Relaxed surfaces of SrCuF4 (Pnma)

Miller indices refer to the conventional cell with roughly a = 5.7 Å, b = 3.9 Å, c = 14.8 Å. A slab's termination, or an adsorbate's site, needn't be the most stable one. Unless it was free, the lattice is the bulk crystal's, which may come from another functional.

A (001) slab (8 Cu, 32 F and 8 Sr atoms), relaxed in r2SCAN+rVV10:
48
Lattice="5.9028 0 0 0 7.8782 0 0 0 28.7856" pbc="T T F"
F 5.585 0.987 7.696
F 5.585 4.927 7.696
Cu 3.904 0.987 8.493
F 3.926 2.957 8.494
Cu 3.904 4.926 8.493
F 3.926 6.896 8.494
F 2.137 0.987 9.05
F 2.137 4.926 9.05
Sr 0.57 2.957 9.165
Sr 0.57 6.896 9.165
F 5.322 0.987 10.22
F 5.322 4.926 10.22
F 0.923 2.957 11.598
F 0.923 6.896 11.598
F 3.877 2.957 12.119
F 3.877 6.896 12.119
Sr 5.236 0.987 12.598
Sr 5.236 4.927 12.598
Cu 2.092 2.957 13.07
Cu 2.092 6.896 13.07
F 1.792 0.987 13.381
F 1.792 4.926 13.381
F 0.042 2.957 14.072
F 0.042 6.896 14.072
F 2.993 2.957 14.713
F 2.993 6.896 14.713
F 4.744 0.987 15.404
F 4.744 4.926 15.404
Cu 5.043 2.957 15.716
Cu 5.043 6.896 15.716
Sr 2.285 0.987 16.187
Sr 2.285 4.927 16.187
F 0.925 2.957 16.666
F 0.925 6.896 16.666
F 3.874 2.957 17.187
F 3.874 6.896 17.187
F 2.371 0.987 18.566
F 2.371 4.926 18.566
Sr 3.521 2.957 19.621
Sr 3.521 6.896 19.621
F 5.088 0.987 19.735
F 5.088 4.926 19.735
Cu 0.952 0.987 20.293
F 0.974 2.957 20.292
Cu 0.952 4.926 20.293
F 0.974 6.896 20.292
F 2.633 0.987 21.089
F 2.633 4.927 21.089

A (001) slab (16 Cu, 64 F and 16 Sr atoms), relaxed in r2SCAN+rVV10 with the first 52 atoms held:
96
Lattice="5.9028 0 0 0 7.8782 0 0 0 42.842" pbc="T T F"
F 5.66 2.954 14.057
F 5.66 6.893 14.057
F 2.709 2.954 14.728
F 2.709 6.893 14.728
F 4.476 0.985 15.399
F 4.476 4.924 15.399
Cu 4.772 2.954 15.698
Cu 4.772 6.893 15.698
Sr 2.021 0.985 16.233
Sr 2.021 4.924 16.233
F 0.655 2.954 16.685
F 0.655 6.893 16.685
F 3.591 2.954 17.156
F 3.591 6.893 17.156
F 2.312 0.985 18.658
F 2.312 4.924 18.658
F 5.247 0.985 19.129
F 5.247 4.924 19.129
Sr 3.882 2.954 19.581
Sr 3.882 6.893 19.581
Cu 1.131 0.985 20.116
Cu 1.131 4.924 20.116
F 1.427 2.954 20.415
F 1.427 6.893 20.415
F 3.194 0.985 21.086
F 3.194 4.924 21.086
F 0.243 0.985 21.756
F 0.243 4.924 21.756
F 4.379 2.954 22.427
F 4.379 6.893 22.427
Cu 4.082 0.985 22.726
Cu 4.082 4.924 22.726
Sr 0.93 2.954 23.261
Sr 0.93 6.893 23.261
F 2.296 0.985 23.713
F 2.296 4.924 23.713
F 5.263 0.985 24.184
F 5.263 4.924 24.184
F 0.64 2.954 25.687
F 0.64 6.893 25.687
F 3.607 2.954 26.157
F 3.607 6.893 26.157
Sr 4.973 0.985 26.609
Sr 4.973 4.924 26.609
Cu 1.821 2.954 27.144
Cu 1.821 6.893 27.144
F 1.524 0.985 27.443
F 1.524 4.924 27.443
F 5.66 2.954 28.114
F 5.66 6.893 28.114
F 2.709 2.954 28.785
F 2.709 6.893 28.785
F 5.321 0.985 7.691
F 5.321 4.924 7.691
Cu 3.643 0.985 8.493
F 3.663 2.954 8.495
Cu 3.643 4.924 8.493
F 3.663 6.893 8.495
F 1.874 0.984 9.047
F 1.874 4.924 9.047
Sr 0.311 2.954 9.16
Sr 0.311 6.893 9.16
F 5.061 0.985 10.215
F 5.061 4.924 10.215
F 0.663 2.954 11.598
F 0.663 6.894 11.598
F 3.604 2.955 12.121
F 3.604 6.894 12.121
Sr 4.966 0.985 12.59
Sr 4.966 4.924 12.59
Cu 1.819 2.954 13.08
Cu 1.819 6.893 13.08
F 1.519 0.985 13.388
F 1.519 4.924 13.388
F 4.471 0.985 29.454
F 4.471 4.924 29.454
Cu 4.77 2.954 29.762
Cu 4.77 6.893 29.762
Sr 2.014 0.985 30.252
Sr 2.014 4.924 30.252
F 0.652 2.955 30.721
F 0.652 6.894 30.721
F 3.615 2.954 31.244
F 3.615 6.894 31.244
F 2.109 0.985 32.627
F 2.109 4.924 32.627
Sr 3.263 2.954 33.682
Sr 3.263 6.893 33.682
F 4.826 0.984 33.795
F 4.826 4.924 33.795
Cu 0.691 0.985 34.349
F 0.711 2.954 34.347
Cu 0.691 4.924 34.349
F 0.711 6.893 34.347
F 2.37 0.985 35.151
F 2.37 4.924 35.151
